Relaxed structures: Pnnm FeP2(010) on Fm-3m PbSe(111)

7 cells of FeP2(010) on 6 of PbSe(111), with [10-2] along [11-2]; the film is strained by +4.9% and +0.2% in the plane and −0.6% along its normal. The learned potential PET-MAD placed the film on the substrate, for up to three pairs of terminations. DFT then relaxed up to 6 Å on each side of the interface, with the rest of the substrate held and the rest of the film rigid, and the same atoms of each slab alone.

The interface (56 Fe, 112 P, 42 Pb and 42 Se atoms), relaxed in r2SCAN+rVV10:
252
Lattice="-6.5178 -3.763 0 6.5178 -11.2891 0 0 0 60.48" pbc="T T F"
Pb 2.068 -8.842 6.658
Pb -0.104 -5.079 6.658
Pb -2.277 -1.316 6.658
Se 4.255 -10.086 8.034
Se 2.083 -6.323 8.034
Se -0.09 -2.56 8.034
Se 2.237 -13.753 8.153
Se 0.064 -9.99 8.153
Se -2.109 -6.227 8.153
Pb 2.114 -11.316 9.833
Pb -0.058 -7.553 9.833
Pb -2.231 -3.79 9.833
Pb 4.334 -7.538 9.97
Pb 2.162 -3.776 9.97
Pb -0.011 -0.013 9.97
Se -0.051 -12.574 11.659
Se 4.399 -12.51 11.726
Se -2.224 -8.81 11.659
Se 2.226 -8.747 11.726
Se -4.397 -5.048 11.659
Se 0.054 -4.984 11.726
Pb 0 -10.035 13.468
Pb 4.345 -10.035 13.468
Pb -2.173 -6.272 13.468
Pb 2.173 -6.272 13.468
Pb -4.345 -2.509 13.468
Pb 0 -2.509 13.468
Se 2.173 -11.289 15.242
Se 0 -7.526 15.242
Se 4.345 -7.526 15.242
Se -2.173 -3.763 15.242
Se 2.173 -3.763 15.242
Se 0 0 15.242
Pb 0 -12.543 17.016
Pb -2.173 -8.78 17.016
Pb 2.173 -8.78 17.016
Pb -4.345 -5.017 17.016
Pb 0 -5.017 17.016
Pb -2.173 -1.254 17.016
Se 0 -10.035 18.79
Se 4.345 -10.035 18.79
Se -2.173 -6.272 18.79
Se 2.173 -6.272 18.79
Se -4.345 -2.509 18.79
Se 0 -2.509 18.79
Pb 2.173 -11.289 20.564
Pb 0 -7.526 20.564
Pb 4.345 -7.526 20.564
Pb -2.173 -3.763 20.564
Pb 2.173 -3.763 20.564
Pb 0 0 20.564
Se 0 -12.543 22.338
Se -2.173 -8.78 22.338
Se 2.173 -8.78 22.338
Se -4.345 -5.017 22.338
Se 0 -5.017 22.338
Se -2.173 -1.254 22.338
Pb 0 -10.035 24.112
Pb 4.345 -10.035 24.112
Pb -2.173 -6.272 24.112
Pb 2.173 -6.272 24.112
Pb -4.345 -2.509 24.112
Pb 0 -2.509 24.112
Se -0.058 -7.563 25.837
Se -2.181 -3.723 25.806
Se -0.002 -15.011 25.907
Se -2.126 -11.337 25.906
Se 2.121 -11.328 25.874
Se -4.301 -7.5 25.875
Pb -0.018 -12.525 27.62
Pb -2.177 -8.786 27.569
Pb 0.076 -4.985 27.64
Pb -4.333 -4.949 27.562
Pb 4.402 -12.441 27.781
Pb 2.193 -8.758 27.764
Se -2.194 -6.331 29.217
Se 0.165 -2.436 29.25
Se 4.279 -9.97 29.427
Se 2.021 -6.304 29.414
Se 0.028 -10.021 29.517
Se -4.245 -2.524 29.692
Pb -1.885 -3.714 30.618
Pb -0.121 -7.456 30.763
Pb 2.299 -11.187 31.016
P -0.001 -11.989 32.918
P 5.597 -10.828 32.871
P -3.729 -7.654 32.883
P 1.017 -9.264 33.002
P 1.938 -6.505 32.959
P -2.834 -4.976 33.014
P -1.882 -2.204 33.002
Fe -0.016 -7.391 33.738
Fe 3.658 -11.662 33.766
Fe -0.939 -10.107 33.773
Fe 4.595 -9.006 33.797
Fe -4.727 -5.816 33.788
Fe 0.881 -4.705 33.795
Fe -3.783 -3.111 33.797
P -2.075 -8.196 34.343
P 1.628 -12.501 34.381
P 2.59 -9.804 34.444
P 3.531 -7.109 34.408
P -1.14 -5.523 34.372
P -5.839 -3.895 34.367
P -0.227 -2.822 34.387
P -1.151 -13.034 35.772
P 4.431 -11.951 35.76
P -0.208 -10.345 35.767
P 0.719 -7.656 35.756
P -3.951 -6.058 35.764
P 1.644 -4.97 35.77
P -3.023 -3.363 35.77
Fe 0.833 -12.217 36.478
Fe 6.416 -11.143 36.477
Fe 1.771 -9.523 36.495
Fe -2.884 -7.917 36.47
Fe 2.704 -6.837 36.487
Fe -1.961 -5.236 36.473
Fe -1.037 -2.538 36.475
P 2.815 -11.398 37.215
P -1.835 -9.781 37.21
P 3.749 -8.704 37.221
P -0.905 -7.1 37.205
P 0.017 -4.408 37.211
P -4.638 -2.799 37.213
P 0.949 -1.721 37.21
P 0.04 -11.939 38.553
P 5.626 -10.864 38.553
P 0.971 -9.251 38.553
P -3.685 -7.638 38.553
P 1.902 -6.563 38.553
P -2.754 -4.95 38.553
P -1.823 -2.263 38.553
Fe 3.637 -11.681 39.281
Fe -1.018 -10.068 39.281
Fe 4.568 -8.993 39.281
Fe -0.087 -7.38 39.281
Fe -4.743 -5.768 39.281
Fe 0.844 -4.693 39.281
Fe -3.812 -3.08 39.281
P 1.646 -12.498 40.012
P 2.577 -9.81 40.012
P -2.078 -8.197 40.012
P 3.508 -7.122 40.012
P -1.147 -5.509 40.012
P -5.803 -3.897 40.012
P -0.216 -2.821 40.012
P -1.146 -13.035 41.343
P 4.441 -11.96 41.343
P -0.214 -10.347 41.343
P 0.717 -7.659 41.343
P -3.939 -6.046 41.343
P 1.648 -4.971 41.343
P -3.008 -3.358 41.343
Fe 0.842 -12.219 42.076
Fe 6.428 -11.144 42.076
Fe 1.773 -9.531 42.076
Fe -2.883 -7.919 42.076
Fe 2.704 -6.843 42.076
Fe -1.952 -5.231 42.076
Fe -1.021 -2.543 42.076
P 2.833 -11.402 42.803
P -1.822 -9.79 42.803
P 3.764 -8.715 42.803
P -0.891 -7.102 42.803
P 0.04 -4.414 42.803
P -4.616 -2.801 42.803
P 0.971 -1.726 42.803
P 0.04 -11.939 44.142
P 5.626 -10.864 44.142
P 0.971 -9.251 44.142
P -3.685 -7.638 44.142
P 1.902 -6.563 44.142
P -2.754 -4.95 44.142
P -1.823 -2.263 44.142
Fe 3.637 -11.681 44.87
Fe -1.018 -10.068 44.87
Fe 4.568 -8.993 44.87
Fe -0.087 -7.38 44.87
Fe -4.743 -5.768 44.87
Fe 0.844 -4.693 44.87
Fe -3.812 -3.08 44.87
P 1.646 -12.498 45.601
P 2.577 -9.81 45.601
P -2.078 -8.197 45.601
P 3.508 -7.122 45.601
P -1.147 -5.509 45.601
P -5.803 -3.897 45.601
P -0.216 -2.821 45.601
P -1.146 -13.035 46.931
P 4.441 -11.96 46.931
P -0.214 -10.347 46.931
P 0.717 -7.659 46.931
P -3.939 -6.046 46.931
P 1.648 -4.971 46.931
P -3.008 -3.358 46.931
Fe 0.842 -12.219 47.665
Fe 6.428 -11.144 47.665
Fe 1.773 -9.531 47.665
Fe -2.883 -7.919 47.665
Fe 2.704 -6.843 47.665
Fe -1.952 -5.231 47.665
Fe -1.021 -2.543 47.665
P 2.833 -11.402 48.392
P -1.822 -9.79 48.392
P 3.764 -8.715 48.392
P -0.891 -7.102 48.392
P 0.04 -4.414 48.392
P -4.616 -2.801 48.392
P 0.971 -1.726 48.392
P 0.027 -11.937 49.718
P 5.614 -10.862 49.718
P 0.958 -9.249 49.718
P -3.698 -7.636 49.718
P 1.889 -6.561 49.718
P -2.766 -4.948 49.718
P -1.835 -2.26 49.718
Fe 3.638 -11.683 50.44
Fe -1.018 -10.07 50.44
Fe 4.569 -8.995 50.44
Fe -0.086 -7.382 50.44
Fe -4.742 -5.769 50.44
Fe 0.845 -4.694 50.44
Fe -3.811 -3.082 50.44
P 1.654 -12.501 51.147
P 2.585 -9.813 51.147
P -2.071 -8.2 51.147
P 3.516 -7.125 51.147
P -1.14 -5.513 51.147
P -5.795 -3.9 51.147
P -0.209 -2.825 51.147
P -1.091 -13.053 52.51
P 4.496 -11.978 52.51
P -0.159 -10.365 52.51
P 0.772 -7.677 52.51
P -3.884 -6.064 52.51
P 1.703 -4.989 52.51
P -2.953 -3.376 52.51
Fe -0.013 -14.934 53.131
Fe 0.919 -12.246 53.131
Fe 1.85 -9.558 53.131
Fe -2.806 -7.946 53.131
Fe 2.781 -6.87 53.131
Fe -1.875 -5.258 53.131
Fe -0.944 -2.57 53.131
P 2.841 -11.401 53.892
P -1.814 -9.788 53.892
P 3.772 -8.713 53.892
P -0.883 -7.1 53.892
P 0.048 -4.412 53.892
P -4.608 -2.8 53.892
P 0.979 -1.725 53.892

The strained slab of Pnnm FeP2(010) alone (56 Fe and 112 P atoms), relaxed in r2SCAN+rVV10:
168
Lattice="-6.5178 -3.763 0 6.5178 -11.2891 0 0 0 34.56" pbc="T T F"
P -0.009 -11.918 6.716
P 5.578 -10.843 6.715
P 0.922 -9.231 6.716
P -3.733 -7.618 6.716
P 1.853 -6.543 6.716
P -2.802 -4.93 6.715
P -1.871 -2.242 6.716
Fe 3.66 -11.685 7.599
Fe -0.996 -10.072 7.599
Fe 4.591 -8.997 7.599
Fe -0.064 -7.384 7.599
Fe -4.72 -5.771 7.599
Fe 0.867 -4.696 7.599
Fe -3.789 -3.084 7.599
P 1.607 -12.477 8.176
P 2.538 -9.789 8.176
P -2.118 -8.177 8.176
P 3.469 -7.101 8.176
P -1.187 -5.489 8.176
P -5.842 -3.876 8.176
P -0.256 -2.801 8.176
P 4.414 -11.945 9.569
P -0.241 -10.332 9.569
P 5.345 -9.257 9.569
P 0.69 -7.644 9.569
P -3.966 -6.032 9.569
P 1.621 -4.956 9.569
P -3.035 -3.344 9.569
Fe 0.812 -12.201 10.287
Fe 6.399 -11.126 10.287
Fe 1.743 -9.513 10.287
Fe -2.912 -7.9 10.287
Fe 2.675 -6.825 10.287
Fe -1.981 -5.212 10.287
Fe -1.05 -2.525 10.287
P 2.793 -11.382 11.015
P -1.862 -9.769 11.015
P 3.724 -8.694 11.015
P -0.931 -7.081 11.015
P 0 -4.393 11.015
P -4.656 -2.78 11.015
P 0.931 -1.705 11.015
P 0.02 -11.925 12.36
P 5.607 -10.85 12.36
P 0.951 -9.238 12.36
P -3.705 -7.625 12.36
P 1.882 -6.55 12.36
P -2.773 -4.937 12.36
P -1.842 -2.249 12.36
Fe 3.617 -11.668 13.088
Fe -1.038 -10.055 13.088
Fe 4.548 -8.98 13.088
Fe -0.107 -7.367 13.088
Fe -4.763 -5.754 13.088
Fe 0.824 -4.679 13.088
Fe -3.832 -3.066 13.088
P 1.626 -12.484 13.818
P 2.557 -9.796 13.818
P -2.098 -8.184 13.818
P 3.488 -7.108 13.818
P -1.167 -5.496 13.818
P -5.823 -3.883 13.818
P -0.236 -2.808 13.818
P -1.165 -13.021 15.149
P 4.421 -11.946 15.149
P -0.234 -10.334 15.149
P 0.697 -7.646 15.149
P -3.959 -6.033 15.149
P 1.628 -4.958 15.149
P -3.028 -3.345 15.149
Fe 0.822 -12.206 15.883
Fe 6.409 -11.13 15.883
Fe 1.753 -9.518 15.883
Fe -2.903 -7.905 15.883
Fe 2.684 -6.83 15.883
Fe -1.971 -5.217 15.883
Fe -1.04 -2.529 15.883
P 2.813 -11.389 16.61
P -1.842 -9.776 16.61
P 3.745 -8.701 16.61
P -0.911 -7.088 16.61
P 0.02 -4.4 16.61
P -4.636 -2.788 16.61
P 0.951 -1.712 16.61
P 0.02 -11.925 17.949
P 5.607 -10.85 17.949
P 0.951 -9.238 17.949
P -3.705 -7.625 17.949
P 1.882 -6.55 17.949
P -2.773 -4.937 17.949
P -1.842 -2.249 17.949
Fe 3.617 -11.668 18.677
Fe -1.038 -10.055 18.677
Fe 4.548 -8.98 18.677
Fe -0.107 -7.367 18.677
Fe -4.763 -5.754 18.677
Fe 0.824 -4.679 18.677
Fe -3.832 -3.066 18.677
P 1.626 -12.484 19.407
P 2.557 -9.796 19.407
P -2.098 -8.184 19.407
P 3.488 -7.108 19.407
P -1.167 -5.496 19.407
P -5.823 -3.883 19.407
P -0.236 -2.808 19.407
P -1.165 -13.021 20.738
P 4.421 -11.946 20.738
P -0.234 -10.334 20.738
P 0.697 -7.646 20.738
P -3.959 -6.033 20.738
P 1.628 -4.958 20.738
P -3.028 -3.345 20.738
Fe 0.822 -12.206 21.471
Fe 6.409 -11.13 21.471
Fe 1.753 -9.518 21.471
Fe -2.903 -7.905 21.471
Fe 2.684 -6.83 21.471
Fe -1.971 -5.217 21.471
Fe -1.04 -2.529 21.471
P 2.813 -11.389 22.199
P -1.842 -9.776 22.199
P 3.745 -8.701 22.199
P -0.911 -7.088 22.199
P 0.02 -4.4 22.199
P -4.636 -2.788 22.199
P 0.951 -1.712 22.199
P 0.007 -11.923 23.524
P 5.594 -10.848 23.524
P 0.938 -9.236 23.524
P -3.717 -7.623 23.524
P 1.869 -6.548 23.524
P -2.786 -4.935 23.524
P -1.855 -2.247 23.524
Fe 3.618 -11.669 24.247
Fe -1.037 -10.057 24.247
Fe 4.549 -8.982 24.247
Fe -0.106 -7.369 24.247
Fe -4.762 -5.756 24.247
Fe 0.825 -4.681 24.247
Fe -3.831 -3.068 24.247
P 1.634 -12.488 24.953
P 2.565 -9.8 24.953
P -2.091 -8.187 24.953
P 3.496 -7.112 24.953
P -1.159 -5.499 24.953
P -5.815 -3.886 24.953
P -0.228 -2.811 24.953
P -1.11 -13.039 26.316
P 4.476 -11.964 26.316
P -0.179 -10.351 26.316
P 0.752 -7.663 26.316
P -3.904 -6.051 26.316
P 1.683 -4.976 26.316
P -2.973 -3.363 26.316
Fe -0.032 -14.921 26.938
Fe 0.899 -12.233 26.938
Fe 1.83 -9.545 26.938
Fe -2.826 -7.932 26.938
Fe 2.761 -6.857 26.938
Fe -1.895 -5.244 26.938
Fe -0.963 -2.556 26.938
P 2.821 -11.387 27.698
P -1.834 -9.775 27.698
P 3.753 -8.7 27.698
P -0.903 -7.087 27.698
P 0.028 -4.399 27.698
P -4.628 -2.786 27.698
P 0.959 -1.711 27.698
